Relaxed structures: Ti3InS6

One point defect at a time was put into Ti3InS6: S vacancy (site 2 of 3); Ti vacancy (site 2 of 2); S interstitial. The perfect cell has 30 atoms. Its lattice was held, and the atoms relaxed.

Ti3InS6 (P-3m1), relaxed in r2SCAN+rVV10:
{"group": "P-3m1", "cell": {"a": 3.403, "c": 19.632}, "sites": [["In", "1a", 0, 0, 0], ["S", "2d", "1/3", "2/3", 0.1343], ["S", "2d", "1/3", "2/3", 0.4282], ["S", "2d", "1/3", "2/3", 0.7206], ["Ti", "1b", 0, 0, 0.5], ["Ti", "2c", 0, 0, 0.2087]]}

Ti3InS6 (P-3m1), relaxed in rVV10:
{"group": "P-3m1", "cell": {"a": 3.445, "c": 19.682}, "sites": [["In", "1a", 0, 0, 0], ["S", "2d", "1/3", "2/3", 0.1356], ["S", "2d", "1/3", "2/3", 0.4278], ["S", "2d", "1/3", "2/3", 0.7184], ["Ti", "1b", 0, 0, 0.5], ["Ti", "2c", 0, 0, 0.2106]]}

A neutral S vacancy (site 2 of 3) in Ti3InS6 (P-3m1), 30-atom cell, relaxed in r2SCAN+rVV10:
{"group": "P31m", "cell": {"a": 5.894, "c": 19.632}, "sites": [["In", "3c", 0, 0.6667, 0.0001], ["S", "1a", 0, 0, 0.2791], ["S", "1a", 0, 0, 0.8663], ["S", "2b", "1/3", "2/3", 0.2794], ["S", "2b", "1/3", "2/3", 0.5734], ["S", "2b", "1/3", "2/3", 0.8662], ["S", "3c", 0, 0.3041, 0.4298], ["S", "3c", 0, 0.3331, 0.721], ["S", "3c", 0, 0.3333, 0.1341], ["Ti", "3c", 0, 0.6133, 0.4961], ["Ti", "3c", 0, 0.6664, 0.2083], ["Ti", "3c", 0, 0.6667, 0.7921]]}

A neutral S vacancy (site 2 of 3) in Ti3InS6 (P-3m1), 30-atom cell, relaxed in rVV10:
{"group": "P31m", "cell": {"a": 5.967, "c": 19.682}, "sites": [["In", "3c", 0, 0.6667, 0.9999], ["S", "1a", 0, 0, 0.2812], ["S", "1a", 0, 0, 0.8647], ["S", "2b", "1/3", "2/3", 0.2817], ["S", "2b", "1/3", "2/3", 0.5744], ["S", "2b", "1/3", "2/3", 0.8646], ["S", "3c", 0, 0.3032, 0.43], ["S", "3c", 0, 0.333, 0.7184], ["S", "3c", 0, 0.3333, 0.1354], ["Ti", "3c", 0, 0.6116, 0.4965], ["Ti", "3c", 0, 0.6663, 0.2101], ["Ti", "3c", 0, 0.6667, 0.7899]]}

A neutral Ti vacancy (site 2 of 2) in Ti3InS6 (P-3m1), 30-atom cell, relaxed in r2SCAN+rVV10:
{"group": "P31m", "cell": {"a": 5.894, "c": 19.632}, "sites": [["In", "1a", 0, 0, 0.8067], ["In", "2b", "1/3", "2/3", 0.0056], ["S", "3c", 0, 0.3325, 0.2797], ["S", "3c", 0, 0.333, 0.5781], ["S", "3c", 0, 0.3518, 0.8853], ["S", "3c", 0, 0.6419, 0.7337], ["S", "3c", 0, 0.6664, 0.4342], ["S", "3c", 0, 0.6672, 0.1342], ["Ti", "1a", 0, 0, 0.2085], ["Ti", "1a", 0, 0, 0.5058], ["Ti", "2b", "1/3", "2/3", 0.209], ["Ti", "2b", "1/3", "2/3", 0.5062], ["Ti", "2b", "1/3", "2/3", 0.8063]]}

A neutral Ti vacancy (site 2 of 2) in Ti3InS6 (P-3m1), 30-atom cell, relaxed in rVV10:
{"group": "P31m", "cell": {"a": 5.967, "c": 19.682}, "sites": [["In", "1a", 0, 0, 0.8042], ["In", "2b", "1/3", "2/3", 0.006], ["S", "3c", 0, 0.3327, 0.283], ["S", "3c", 0, 0.333, 0.5787], ["S", "3c", 0, 0.354, 0.8829], ["S", "3c", 0, 0.6401, 0.7299], ["S", "3c", 0, 0.6663, 0.4339], ["S", "3c", 0, 0.6676, 0.1366], ["Ti", "1a", 0, 0, 0.2114], ["Ti", "1a", 0, 0, 0.5057], ["Ti", "2b", "1/3", "2/3", 0.2119], ["Ti", "2b", "1/3", "2/3", 0.5065], ["Ti", "2b", "1/3", "2/3", 0.8031]]}

A neutral S interstitial in Ti3InS6 (P-3m1), 30-atom cell, relaxed in r2SCAN+rVV10:
31
Lattice="5.1044 -2.947 0 0 -5.894 0 0 0 -19.6316" pbc="T T T"
In 3.926 -3.668 -19.048
In 1.572 -1.852 -19.048
S 0.046 -4.146 -16.595
S 3.444 -4.128 -16.525
S 1.729 -1.204 -16.525
Ti 3.477 -6.127 -15.132
Ti 1.703 -3.172 -15.094
Ti 0.03 -0.174 -15.094
S 1.757 -5.134 -13.742
S 0.031 -2.172 -13.731
S 3.433 -2.173 -13.731
S 0.006 -4.123 -11.078
S 3.409 -4.124 -11.077
S 1.708 -1.176 -11.077
Ti 3.409 -6.087 -9.678
Ti 1.707 -3.14 -9.679
Ti 0.005 -0.193 -9.679
S 1.706 -5.104 -8.281
S 0.005 -2.157 -8.282
S 3.407 -2.158 -8.282
S 5.058 -7.04 -5.632
S 3.38 -4.109 -5.62
S 1.681 -1.158 -5.62
Ti 1.666 -3.128 -4.26
Ti 5.079 -3.111 -4.26
Ti 3.361 -6.06 -4.224
S 1.632 -5.062 -2.846
S 5.091 -5.096 -2.785
S 3.391 -2.146 -2.785
In 0.012 -4.127 -0.608
S 2.898 -5.793 -0.132

A neutral S interstitial in Ti3InS6 (P-3m1), 30-atom cell, relaxed in rVV10:
31
Lattice="5.1674 -2.9834 0 0 -5.9669 0 0 0 -19.6816" pbc="T T T"
In 3.806 -3.658 -19.102
In 1.459 -1.756 -19.102
S 0.04 -4.194 -16.606
S 3.477 -4.177 -16.524
S 1.744 -1.211 -16.524
Ti 3.515 -6.2 -15.129
Ti 1.714 -3.209 -15.089
Ti 0.024 -0.168 -15.089
S 1.771 -5.193 -13.729
S 0.024 -2.194 -13.72
S 3.468 -2.196 -13.72
S 0.013 -4.178 -11.11
S 3.458 -4.178 -11.109
S 1.736 -1.194 -11.109
Ti 3.457 -6.166 -9.701
Ti 1.734 -3.183 -9.703
Ti 0.012 -0.199 -9.703
S 1.734 -5.172 -8.297
S 0.012 -2.188 -8.298
S 3.456 -2.189 -8.298
S 5.145 -7.141 -5.691
S 3.445 -4.173 -5.68
S 1.725 -1.186 -5.68
Ti 3.434 -6.153 -4.28
Ti 1.713 -3.178 -4.308
Ti 5.165 -3.167 -4.308
S 1.686 -5.144 -2.9
S 0.01 -2.185 -2.829
S 3.453 -2.189 -2.829
In 0.079 -4.216 -0.561
S 2.944 -5.87 -0.186
